Relaxed structures from a DFT study of Si on As's site at the coherent twin boundary on (111) in BAs (F-43m); a rotation twin

They can include metastable forms, forms that only their symmetry keeps from distorting, and reference structures, such as a clean host or a free molecule. Many lattices were held, and may come from another functional. Learned potentials proposed many of the starting structures, and made any amorphous part.

A periodic cell with the fault and a point defect at one site (143 As, 144 B and 1 Si atoms, charge -1), relaxed in r2SCAN:
288
Lattice="10.1538 -5.8623 0 0 11.7246 0 0 0 33.2042" pbc="T T T"
As 5.076 -2.931 2.057
As 8.461 -2.932 2.058
As -0.001 0 2.058
As 3.383 -0.001 2.058
As 6.768 -0.001 2.058
As 1.691 2.93 2.058
As 5.076 2.931 2.057
As 8.461 2.931 2.058
As -0.001 5.861 2.057
As 3.384 5.862 2.058
As 6.768 5.862 2.057
As 1.691 8.793 2.058
B 6.767 -3.908 2.747
B 1.692 -0.978 2.749
B 5.076 -0.977 2.748
B 8.461 -0.978 2.748
B -0.001 1.954 2.749
B 3.385 1.954 2.747
B 6.769 1.954 2.748
B 1.692 4.885 2.748
B 5.076 4.885 2.748
B 8.461 4.885 2.749
B -0.001 7.815 2.747
B 3.384 7.816 2.748
As 6.769 -3.909 4.82
As 1.69 -0.977 4.823
As 5.076 -0.978 4.822
As 8.461 -0.978 4.822
As -0.001 1.952 4.823
As 3.383 1.953 4.82
As 6.769 1.954 4.822
As 1.691 4.884 4.822
As 5.077 4.885 4.822
As 8.462 4.886 4.823
As -0.001 7.817 4.82
As 3.384 7.816 4.822
B 8.458 -4.884 5.514
B 3.383 -1.954 5.512
B 6.768 -1.955 5.51
B 1.695 0.978 5.514
B 5.076 0.977 5.51
B 8.461 0.977 5.51
B 0 3.907 5.512
B 3.385 3.907 5.511
B 6.77 3.908 5.512
B 1.691 6.839 5.511
B 5.076 6.839 5.51
B 0 9.767 5.514
As 8.474 -4.893 7.586
As 3.382 -1.953 7.585
As 6.771 -1.956 7.583
As 1.679 0.969 7.585
As 5.074 0.976 7.583
As 8.462 0.98 7.583
As -0.001 3.905 7.585
As 3.382 3.906 7.583
As 6.772 3.909 7.584
As 1.691 6.842 7.583
As 5.08 6.838 7.583
As 0 9.786 7.586
B 5.076 -2.931 8.271
B 8.461 -2.936 8.274
B 0 0 8.309
B 3.38 0.003 8.273
B 6.769 0 8.27
B 1.692 2.926 8.273
B 5.078 2.931 8.271
B 8.466 2.933 8.273
B 0 5.861 8.271
B 3.384 5.862 8.27
B 6.773 5.865 8.273
B 1.688 8.796 8.273
As 5.076 -2.93 10.365
As 8.461 -2.946 10.369
Si 0 0.001 10.364
As 3.372 0.008 10.369
As 6.77 0.001 10.365
As 1.693 2.916 10.369
As 5.078 2.932 10.365
As 8.475 2.939 10.369
As 0 5.861 10.365
As 3.385 5.863 10.365
As 6.782 5.87 10.369
As 1.679 8.801 10.369
B 8.494 -4.904 11.044
B 1.66 0.958 11.044
B 0 9.808 11.044
B 3.381 -1.952 11.052
B 6.773 -1.954 11.052
B 5.075 0.974 11.052
B 8.46 0.98 11.052
B 0 3.905 11.052
B 3.381 3.909 11.052
B 6.772 3.91 11.052
B 1.694 6.843 11.052
B 5.079 6.836 11.052
As 8.462 -4.885 13.109
As 3.382 -1.952 13.122
As 6.77 -1.955 13.123
As 1.693 0.977 13.109
As 5.076 0.979 13.123
As 8.463 0.979 13.123
As 0 3.906 13.122
As 3.385 3.907 13.124
As 6.773 3.91 13.122
As 1.691 6.841 13.123
As 5.079 6.84 13.123
As 0 9.771 13.109
B 6.774 -3.91 13.816
B 1.688 -0.974 13.812
B 5.077 -0.977 13.813
B 8.462 -0.976 13.813
B 0 1.95 13.812
B 3.38 1.952 13.816
B 6.769 1.955 13.813
B 1.692 4.886 13.813
B 5.077 4.885 13.813
B 8.466 4.888 13.812
B 0 7.822 13.816
B 3.385 7.817 13.813
As 6.77 -3.907 15.887
As 1.692 -0.976 15.883
As 5.077 -0.976 15.886
As 8.462 -0.976 15.886
As 0.001 1.954 15.883
As 3.386 1.955 15.887
As 6.77 1.956 15.886
As 1.693 4.886 15.886
As 5.078 4.886 15.886
As 8.463 4.887 15.883
As 0.001 7.817 15.887
As 3.385 7.818 15.886
B 5.077 -2.93 16.58
B 8.463 -2.931 16.579
B 0 0.001 16.578
B 3.384 0.001 16.579
B 6.77 0.001 16.579
B 1.692 2.931 16.579
B 5.077 2.932 16.58
B 8.462 2.933 16.579
B 0 5.863 16.58
B 3.385 5.863 16.579
B 6.77 5.863 16.579
B 1.692 8.795 16.579
As 5.077 -2.93 18.652
As 8.462 -2.93 18.651
As 0 0.001 18.651
As 3.385 0.001 18.651
As 6.77 0.001 18.651
As 1.693 2.932 18.651
As 5.078 2.932 18.652
As 8.462 2.932 18.651
As 0.001 5.863 18.652
As 3.385 5.863 18.651
As 6.77 5.863 18.651
As 1.693 8.795 18.651
B 8.462 -4.885 19.344
B 3.385 -1.953 19.345
B 6.77 -1.953 19.344
B 1.692 0.978 19.344
B 5.077 0.978 19.345
B 8.462 0.978 19.345
B 0 3.909 19.345
B 3.385 3.909 19.344
B 6.77 3.909 19.345
B 1.693 6.84 19.344
B 5.077 6.84 19.344
B 0 9.772 19.344
As 8.462 -4.885 21.417
As 3.385 -1.953 21.417
As 6.769 -1.953 21.417
As 1.693 0.978 21.417
As 5.077 0.978 21.417
As 8.462 0.978 21.417
As 0 3.909 21.417
As 3.385 3.909 21.417
As 6.77 3.909 21.417
As 1.693 6.84 21.417
As 5.077 6.84 21.417
As 0 9.771 21.417
B 6.769 -3.908 22.109
B 1.692 -0.976 22.11
B 5.077 -0.976 22.109
B 8.461 -0.977 22.109
B 0 1.954 22.11
B 3.385 1.955 22.109
B 6.769 1.955 22.11
B 1.692 4.886 22.109
B 5.077 4.886 22.109
B 8.462 4.886 22.11
B 0 7.817 22.109
B 3.385 7.817 22.11
As 6.769 -3.908 24.18
As 1.692 -0.977 24.181
As 5.076 -0.977 24.181
As 8.461 -0.977 24.18
As 0 1.954 24.181
As 3.384 1.954 24.18
As 6.769 1.954 24.181
As 1.692 4.885 24.18
As 5.077 4.886 24.181
As 8.461 4.885 24.181
As 0 7.817 24.18
As 3.384 7.817 24.181
B 5.076 -2.931 24.874
B 8.461 -2.931 24.874
B -0.001 0 24.874
B 3.384 0 24.874
B 6.769 0 24.874
B 1.692 2.931 24.874
B 5.076 2.931 24.874
B 8.461 2.931 24.874
B -0.001 5.863 24.874
B 3.384 5.862 24.874
B 6.769 5.863 24.874
B 1.692 8.794 24.874
As 10.153 -5.863 26.968
As 5.076 -2.931 26.968
As 8.46 -2.931 26.968
As 3.384 0 26.968
As 6.768 0 26.968
As 10.153 0 26.968
As 1.691 2.931 26.968
As 5.076 2.931 26.968
As 8.46 2.931 26.968
As 3.384 5.862 26.968
As 6.768 5.862 26.968
As 1.691 8.793 26.968
B 6.768 -3.908 27.664
B 1.691 -0.977 27.665
B 5.076 -0.977 27.664
B 8.461 -0.977 27.664
B -0.001 1.954 27.665
B 3.384 1.954 27.665
B 6.768 1.954 27.665
B 1.691 4.885 27.664
B 5.076 4.885 27.664
B 8.461 4.885 27.665
B -0.001 7.816 27.665
B 3.384 7.816 27.665
As 10.152 -3.909 29.734
As 5.075 -0.978 29.734
As 8.46 -0.978 29.734
As 3.383 1.953 29.734
As 6.768 1.953 29.734
As 10.152 1.953 29.734
As 1.691 4.885 29.734
As 5.075 4.885 29.734
As 8.46 4.885 29.734
As 3.383 7.816 29.734
As 6.768 7.816 29.734
As 1.691 10.747 29.734
B 6.768 -1.955 30.425
B 10.153 -1.955 30.425
B 1.691 0.977 30.425
B 5.076 0.976 30.425
B 8.46 0.976 30.425
B 3.383 3.908 30.425
B 6.768 3.908 30.425
B 10.153 3.908 30.425
B 1.691 6.839 30.425
B 5.076 6.839 30.425
B 8.46 6.839 30.425
B 3.383 9.77 30.425
As 6.768 -1.955 32.497
As 10.152 -1.955 32.497
As 1.691 0.976 32.498
As 5.076 0.976 32.497
As 8.46 0.976 32.498
As 3.383 3.908 32.497
As 6.768 3.908 32.497
As 10.152 3.908 32.498
As 1.691 6.839 32.497
As 5.075 6.839 32.497
As 8.46 6.839 32.498
As 3.383 9.77 32.497
B 8.46 -2.932 33.189
B 3.383 -0.001 33.188
B 6.768 -0.001 33.189
B 10.153 -0.001 33.188
B 1.691 2.931 33.188
B 5.076 2.931 33.188
B 8.46 2.93 33.189
B 3.383 5.862 33.189
B 6.768 5.862 33.188
B 10.153 5.862 33.189
B 1.691 8.793 33.189
B 5.075 8.793 33.188

A periodic cell with the fault and a point defect at one site (143 As, 144 B and 1 Si atoms, charge -1), relaxed in r2SCAN:
288
Lattice="10.1538 -5.8623 0 0 11.7246 0 0 0 33.2042" pbc="T T T"
As 5.077 -2.931 2.058
As 8.462 -2.932 2.057
As 0.001 0.001 2.06
As 3.383 0.001 2.06
As 6.769 0 2.058
As 1.692 2.929 2.06
As 5.076 2.931 2.057
As 8.462 2.931 2.058
As 0 5.862 2.058
As 3.384 5.862 2.058
As 6.769 5.862 2.058
As 1.692 8.794 2.057
B 6.769 -3.908 2.747
B 5.076 -0.977 2.748
B 8.461 -0.978 2.747
B 6.769 1.955 2.747
B 1.692 4.884 2.748
B 5.077 4.885 2.747
B 8.462 4.886 2.748
B 0.001 7.816 2.747
B 3.384 7.816 2.747
B 10.151 -3.907 2.752
B 3.387 1.956 2.751
B 1.692 10.744 2.752
As 6.772 -3.91 4.821
As 1.692 -0.962 4.825
As 5.074 -0.976 4.822
As 8.464 -0.979 4.821
As 0.013 1.946 4.825
As 3.371 1.946 4.825
As 6.766 1.953 4.821
As 1.692 4.882 4.822
As 5.074 4.883 4.821
As 8.464 4.886 4.822
As 0 7.819 4.821
As 3.384 7.819 4.821
B 8.465 -4.883 5.51
B 3.38 -1.952 5.51
B 6.769 -1.954 5.507
B 1.692 0.977 5.546
B 5.073 0.979 5.51
B 8.461 0.977 5.506
B 0 3.903 5.51
B 3.385 3.903 5.51
B 6.77 3.908 5.507
B 1.692 6.838 5.507
B 5.077 6.839 5.506
B 0.004 9.772 5.51
As 8.474 -4.893 7.583
As 6.77 -1.955 7.579
As 3.384 -1.94 7.583
Si 1.692 0.977 7.579
As 5.064 0.969 7.583
As 8.461 0.977 7.578
As 0.013 3.9 7.583
As 3.371 3.9 7.583
As 6.768 3.907 7.579
As 1.692 6.84 7.579
As 5.076 6.839 7.578
As -0.001 9.785 7.583
B 8.464 -2.933 8.262
B 0.03 0.017 8.254
B 3.354 0.017 8.254
B 6.768 0.003 8.261
B 10.151 -0.003 8.261
B 1.692 2.896 8.254
B 5.074 2.929 8.262
B 8.465 2.93 8.261
B 3.387 5.859 8.261
B 6.77 5.865 8.261
B 1.692 8.797 8.262
B 5.073 8.792 8.261
As 0.004 0.002 10.346
As 3.381 0.002 10.346
As 1.692 2.927 10.347
As 5.075 -2.93 10.357
As 8.464 -2.933 10.358
As 6.767 0.001 10.357
As 5.074 2.93 10.358
As 8.463 2.932 10.357
As 0 5.86 10.357
As 3.384 5.86 10.357
As 6.771 5.863 10.357
As 1.692 8.796 10.357
B 8.466 -4.888 11.054
B 6.77 -1.955 11.053
B 3.384 -1.949 11.054
B 1.692 0.977 11.057
B 5.072 0.974 11.054
B 8.461 0.977 11.053
B 0.004 3.905 11.054
B 3.38 3.905 11.054
B 6.768 3.907 11.053
B 1.692 6.84 11.053
B 5.076 6.839 11.053
B 0 9.775 11.054
As 8.462 -4.885 13.122
As 3.384 -1.954 13.122
As 6.769 -1.954 13.122
As 1.692 0.977 13.121
As 5.076 0.977 13.122
As 8.461 0.977 13.123
As 0 3.908 13.122
As 3.384 3.908 13.122
As 6.769 3.908 13.122
As 1.692 6.839 13.122
As 5.077 6.839 13.123
As 0 9.771 13.122
B 6.769 -3.908 13.815
B 1.692 -0.976 13.816
B 5.076 -0.977 13.815
B 8.462 -0.977 13.815
B 0 1.954 13.816
B 3.383 1.954 13.816
B 6.768 1.954 13.815
B 1.692 4.885 13.815
B 5.076 4.885 13.815
B 8.461 4.885 13.815
B 0 7.817 13.815
B 3.384 7.817 13.815
As 6.769 -3.908 15.887
As 1.692 -0.977 15.887
As 5.077 -0.977 15.887
As 8.461 -0.977 15.887
As 0 1.954 15.887
As 3.385 1.955 15.887
As 6.769 1.955 15.887
As 1.692 4.886 15.887
As 5.077 4.886 15.887
As 8.461 4.886 15.887
As 0 7.816 15.887
As 3.384 7.817 15.887
B 5.077 -2.931 16.581
B 8.461 -2.931 16.581
B 0 0 16.58
B 3.384 0 16.581
B 6.769 0 16.58
B 1.692 2.931 16.58
B 5.077 2.931 16.581
B 8.461 2.932 16.581
B 0 5.862 16.581
B 3.384 5.862 16.581
B 6.769 5.863 16.581
B 1.692 8.794 16.581
As 5.077 -2.931 18.653
As 8.461 -2.931 18.653
As 0 0 18.653
As 3.385 0 18.653
As 6.769 0 18.653
As 1.692 2.932 18.653
As 5.077 2.932 18.653
As 8.462 2.932 18.653
As 0 5.863 18.653
As 3.385 5.863 18.653
As 6.769 5.863 18.653
As 1.692 8.794 18.653
B 8.461 -4.885 19.346
B 3.384 -1.954 19.346
B 6.769 -1.954 19.346
B 1.692 0.977 19.346
B 5.077 0.977 19.346
B 8.461 0.977 19.346
B 0 3.908 19.346
B 3.385 3.908 19.346
B 6.769 3.909 19.346
B 1.692 6.84 19.346
B 5.077 6.84 19.346
B 0 9.771 19.346
As 8.462 -4.885 21.418
As 3.385 -1.954 21.418
As 6.769 -1.954 21.418
As 1.692 0.978 21.418
As 5.077 0.978 21.418
As 8.462 0.978 21.418
As 0 3.909 21.418
As 3.385 3.909 21.418
As 6.769 3.909 21.418
As 1.692 6.84 21.418
As 5.077 6.84 21.418
As 0 9.771 21.418
B 6.769 -3.908 22.11
B 1.692 -0.977 22.11
B 5.077 -0.977 22.11
B 8.461 -0.977 22.11
B 0 1.955 22.11
B 3.385 1.955 22.11
B 6.769 1.955 22.11
B 1.692 4.886 22.11
B 5.077 4.886 22.11
B 8.461 4.886 22.11
B 0 7.817 22.11
B 3.385 7.817 22.11
As 6.769 -3.908 24.182
As 1.693 -0.977 24.182
As 5.077 -0.976 24.182
As 8.462 -0.976 24.182
As 0 1.955 24.182
As 3.385 1.955 24.182
As 6.769 1.955 24.181
As 1.693 4.886 24.182
As 5.077 4.886 24.182
As 8.462 4.886 24.182
As 0 7.817 24.182
As 3.385 7.817 24.182
B 5.077 -2.931 24.875
B 8.462 -2.931 24.875
B 0 0 24.875
B 3.385 0.001 24.875
B 6.769 0.001 24.874
B 1.692 2.932 24.875
B 5.077 2.932 24.875
B 8.462 2.932 24.874
B 0 5.863 24.875
B 3.385 5.863 24.874
B 6.769 5.863 24.875
B 1.692 8.794 24.875
As 5.077 -2.931 26.969
As 8.461 -2.931 26.969
As 0 0.001 26.969
As 3.384 0.001 26.969
As 6.769 0.001 26.968
As 1.692 2.932 26.969
As 5.077 2.932 26.969
As 8.462 2.932 26.968
As 0 5.863 26.969
As 3.385 5.863 26.969
As 6.769 5.863 26.969
As 1.692 8.794 26.969
B 6.769 -3.908 27.665
B 1.692 -0.976 27.665
B 5.077 -0.976 27.665
B 8.462 -0.976 27.665
B 0 1.955 27.665
B 3.385 1.955 27.665
B 6.769 1.955 27.665
B 1.692 4.886 27.665
B 5.077 4.886 27.665
B 8.462 4.886 27.665
B 0 7.817 27.665
B 3.385 7.817 27.665
As 6.769 -3.908 29.735
As 1.692 -0.977 29.735
As 5.076 -0.977 29.734
As 8.461 -0.977 29.735
As 0 1.954 29.735
As 3.384 1.954 29.735
As 6.769 1.955 29.735
As 1.692 4.885 29.734
As 5.077 4.886 29.735
As 8.462 4.886 29.734
As 0 7.817 29.735
As 3.384 7.817 29.735
B 8.462 -4.885 30.425
B 3.385 -1.954 30.425
B 6.769 -1.953 30.425
B 1.692 0.977 30.426
B 5.077 0.978 30.425
B 8.462 0.977 30.425
B 0 3.909 30.425
B 3.385 3.909 30.425
B 6.77 3.909 30.425
B 1.692 6.839 30.425
B 5.077 6.84 30.425
B 0 9.771 30.425
As 8.462 -4.885 32.498
As 3.384 -1.954 32.499
As 6.769 -1.954 32.497
As 1.692 0.977 32.499
As 5.076 0.977 32.498
As 8.461 0.977 32.498
As 0 3.908 32.498
As 3.384 3.908 32.499
As 6.77 3.908 32.497
As 1.692 6.839 32.497
As 5.077 6.839 32.498
As 0 9.771 32.499
B 5.077 -2.931 33.189
B 8.46 -2.93 33.188
B 0 0 33.19
B 3.385 0 33.19
B 6.769 0 33.189
B 1.692 2.931 33.19
B 5.078 2.932 33.188
B 8.462 2.931 33.189
B 0 5.862 33.189
B 3.385 5.862 33.189
B 6.77 5.862 33.189
B 1.692 8.792 33.188

A periodic cell with the fault and a point defect at one site (143 As, 144 B and 1 Si atoms, charge -1), relaxed in r2SCAN:
288
Lattice="10.1538 -5.8623 0 0 11.7246 0 0 0 33.2042" pbc="T T T"
As 5.077 -2.931 2.056
As 8.461 -2.931 2.057
As 0 0 2.057
As 3.384 0 2.057
As 6.769 0 2.056
As 1.692 2.931 2.057
As 5.077 2.931 2.057
As 8.462 2.931 2.056
As 0 5.862 2.056
As 3.384 5.862 2.056
As 6.769 5.862 2.056
As 1.692 8.793 2.057
B 6.769 -3.908 2.747
B 1.692 -0.977 2.748
B 5.077 -0.977 2.748
B 8.461 -0.977 2.747
B 0 1.954 2.748
B 3.385 1.954 2.748
B 6.769 1.954 2.747
B 1.692 4.885 2.748
B 5.077 4.885 2.747
B 8.461 4.885 2.748
B 0 7.816 2.747
B 3.385 7.816 2.747
As 6.769 -3.908 4.82
As 1.692 -0.977 4.821
As 5.076 -0.977 4.821
As 8.461 -0.977 4.82
As 0 1.953 4.821
As 3.384 1.954 4.821
As 6.769 1.954 4.82
As 1.692 4.885 4.821
As 5.077 4.885 4.82
As 8.461 4.885 4.821
As 0 7.816 4.82
As 3.384 7.816 4.82
B 8.461 -4.885 5.511
B 3.384 -1.955 5.511
B 6.769 -1.954 5.511
B 1.692 0.977 5.514
B 5.077 0.978 5.511
B 8.462 0.977 5.511
B -0.001 3.908 5.511
B 3.385 3.908 5.511
B 6.769 3.908 5.511
B 1.692 6.839 5.511
B 5.077 6.839 5.511
B 0 9.77 5.511
As 8.462 -4.887 7.583
As 3.384 -1.953 7.583
As 6.769 -1.955 7.583
As 1.692 0.977 7.586
As 5.076 0.976 7.583
As 8.461 0.977 7.583
As 0.001 3.907 7.583
As 3.383 3.907 7.583
As 6.768 3.908 7.583
As 1.692 6.84 7.583
As 5.076 6.839 7.583
As -0.001 9.771 7.583
B 5.077 -2.931 8.273
B 8.462 -2.932 8.274
B 3.387 -0.002 8.277
B 6.769 0 8.274
B 1.692 2.934 8.277
B 5.076 2.931 8.274
B 8.461 2.931 8.273
B 0 5.862 8.273
B 3.385 5.862 8.273
B 6.769 5.862 8.273
B 10.151 5.861 8.277
B 1.692 8.794 8.274
As 5.075 -2.93 10.368
As 8.464 -2.933 10.369
As 0.012 0.007 10.372
As 3.372 0.007 10.372
As 6.767 0 10.368
As 1.692 2.916 10.372
As 5.074 2.929 10.369
As 8.463 2.932 10.368
As 0 5.86 10.368
As 3.384 5.86 10.368
As 6.771 5.863 10.368
As 1.692 8.796 10.369
B 6.77 -1.955 11.059
B 3.385 -1.95 11.062
B 1.692 0.976 11.097
B 5.073 0.974 11.062
B 8.461 0.977 11.059
B 0.004 3.906 11.062
B 3.38 3.906 11.062
B 6.768 3.907 11.059
B 10.153 3.912 11.062
B 1.692 6.84 11.059
B 5.076 6.839 11.059
B 8.465 6.836 11.062
As 8.474 -4.878 13.134
As 6.768 -1.954 13.13
As 3.371 -1.947 13.134
Si 1.692 0.977 13.13
As 5.064 0.984 13.134
As 8.461 0.977 13.13
As 0 3.893 13.134
As 3.384 3.893 13.133
As 6.77 3.908 13.13
As 1.692 6.838 13.13
As 5.077 6.839 13.13
As 0.013 9.778 13.134
B 5.074 -0.976 13.811
B 8.465 -0.977 13.811
B 1.692 -0.941 13.803
B 0.031 1.935 13.803
B 3.353 1.936 13.803
B 6.767 1.95 13.811
B 10.151 1.957 13.811
B 1.692 4.882 13.811
B 5.073 4.885 13.811
B 8.464 4.886 13.811
B 3.386 7.819 13.811
B 6.77 7.813 13.811
As 6.77 -3.908 15.886
As 1.692 -0.977 15.872
As 5.074 -0.976 15.885
As 8.461 -0.979 15.886
As 0 1.953 15.872
As 3.384 1.954 15.872
As 6.767 1.954 15.886
As 1.692 4.882 15.885
As 5.076 4.883 15.886
As 8.464 4.886 15.885
As 0.001 7.817 15.886
As 3.383 7.817 15.885
B 5.076 -2.931 16.576
B 8.465 -2.934 16.579
B 0.003 0.002 16.575
B 3.38 0.002 16.575
B 6.769 -0.001 16.576
B 1.692 2.926 16.575
B 5.072 2.928 16.579
B 8.461 2.931 16.576
B 0 5.862 16.576
B 3.384 5.862 16.576
B 6.769 5.861 16.576
B 1.692 8.798 16.579
As 5.076 -2.931 18.649
As 0 0 18.647
As 3.384 0 18.647
As 6.768 -0.001 18.649
As 1.692 2.93 18.647
As 5.077 2.931 18.65
As 8.461 2.931 18.649
As 0 5.862 18.649
As 3.384 5.861 18.649
As 6.769 5.862 18.649
As 1.692 8.792 18.65
As 8.46 -2.931 18.65
B 8.462 -4.886 19.342
B 3.383 -1.954 19.342
B 6.768 -1.955 19.344
B 1.692 0.977 19.342
B 5.075 0.977 19.342
B 8.461 0.977 19.342
B 0 3.907 19.342
B 3.384 3.907 19.342
B 6.769 3.908 19.344
B 1.692 6.839 19.343
B 5.076 6.839 19.342
B 0 9.771 19.342
As 8.461 -4.885 21.415
As 3.384 -1.954 21.415
As 6.768 -1.954 21.415
As 1.692 0.977 21.414
As 5.076 0.977 21.415
As 8.461 0.977 21.415
As 0 3.908 21.415
As 3.384 3.908 21.415
As 6.77 3.908 21.415
As 1.692 6.838 21.415
As 5.076 6.839 21.415
As 0 9.77 21.415
B 6.769 -3.908 22.108
B 1.692 -0.977 22.108
B 5.076 -0.977 22.108
B 8.461 -0.977 22.108
B 0 1.954 22.107
B 3.384 1.954 22.107
B 6.768 1.954 22.108
B 1.692 4.885 22.108
B 5.076 4.885 22.108
B 8.461 4.885 22.108
B -0.001 7.816 22.108
B 3.384 7.816 22.108
As 6.769 -3.908 24.179
As 1.692 -0.977 24.179
As 5.076 -0.977 24.179
As 8.461 -0.977 24.179
As 0 1.954 24.179
As 3.384 1.954 24.179
As 6.769 1.954 24.179
As 1.692 4.885 24.179
As 5.077 4.885 24.179
As 8.461 4.885 24.179
As 0 7.816 24.179
As 3.384 7.816 24.179
B 5.076 -2.931 24.873
B 8.461 -2.931 24.872
B 0 0 24.873
B 3.384 0 24.873
B 6.769 0 24.873
B 1.692 2.931 24.873
B 5.076 2.931 24.872
B 8.461 2.931 24.873
B 0 5.862 24.873
B 3.384 5.862 24.873
B 6.769 5.862 24.873
B 1.692 8.793 24.872
As 5.077 -2.931 26.966
As 8.461 -2.931 26.966
As 0 0 26.966
As 3.384 0 26.966
As 6.769 0 26.966
As 1.692 2.931 26.966
As 5.077 2.931 26.966
As 8.461 2.931 26.966
As 0 5.862 26.966
As 3.384 5.862 26.966
As 6.769 5.862 26.966
As 1.692 8.794 26.966
B 6.769 -3.908 27.664
B 1.692 -0.977 27.664
B 5.077 -0.977 27.664
B 8.461 -0.977 27.664
B 0 1.954 27.664
B 3.384 1.954 27.664
B 6.769 1.954 27.664
B 1.692 4.885 27.664
B 5.077 4.885 27.664
B 8.461 4.885 27.664
B 0 7.817 27.664
B 3.384 7.817 27.664
As 6.769 -3.908 29.733
As 1.692 -0.977 29.733
As 5.077 -0.977 29.732
As 8.462 -0.977 29.732
As 0 1.954 29.733
As 3.384 1.954 29.733
As 6.769 1.954 29.733
As 1.692 4.885 29.732
As 5.077 4.885 29.733
As 8.461 4.885 29.732
As 0 7.817 29.732
As 3.385 7.817 29.733
B 8.462 -4.885 30.424
B 3.385 -1.954 30.424
B 6.769 -1.954 30.424
B 1.692 0.977 30.424
B 5.077 0.977 30.424
B 8.462 0.977 30.424
B 0 3.908 30.424
B 3.385 3.908 30.424
B 6.769 3.908 30.424
B 1.692 6.84 30.424
B 5.077 6.84 30.424
B 0 9.771 30.424
As 8.461 -4.885 32.496
As 3.384 -1.954 32.496
As 6.769 -1.954 32.496
As 1.692 0.977 32.497
As 5.077 0.977 32.496
As 8.461 0.977 32.496
As 0 3.908 32.496
As 3.384 3.908 32.496
As 6.769 3.908 32.496
As 1.692 6.84 32.496
As 5.077 6.839 32.496
As 0 9.771 32.497
B 5.077 -2.931 33.187
B 8.462 -2.931 33.188
B 0 0 33.188
B 3.385 0 33.188
B 6.769 0 33.187
B 1.692 2.931 33.188
B 5.077 2.931 33.188
B 8.462 2.931 33.188
B 0 5.862 33.188
B 3.385 5.862 33.188
B 6.769 5.862 33.188
B 1.692 8.794 33.188
